Relaxed surfaces of SeBi2 (P-3m1)

Miller indices refer to the conventional cell with roughly a = 4.3 Å, c = 17.6 Å. A slab's termination, or an adsorbate's site, needn't be the most stable one. Unless it was free, the lattice is the bulk crystal's, which may come from another functional.

A (0001) slab (6 Bi and 3 Se atoms), relaxed in r2SCAN+rVV10 with the first 4 atoms held:
9
Lattice="4.3283 0 0 -2.1642 3.7484 0 0 0 29.5722" pbc="T T F"
Bi 0 2.499 12.323
Se 2.164 1.249 13.797
Bi 0 0 16.28
Bi 0 2.499 17.975
Se 0 2.499 7.23
Bi 2.164 1.249 8.661
Se 0 0 10.538
Bi 2.164 1.249 20.667
Bi 0 0 22.361
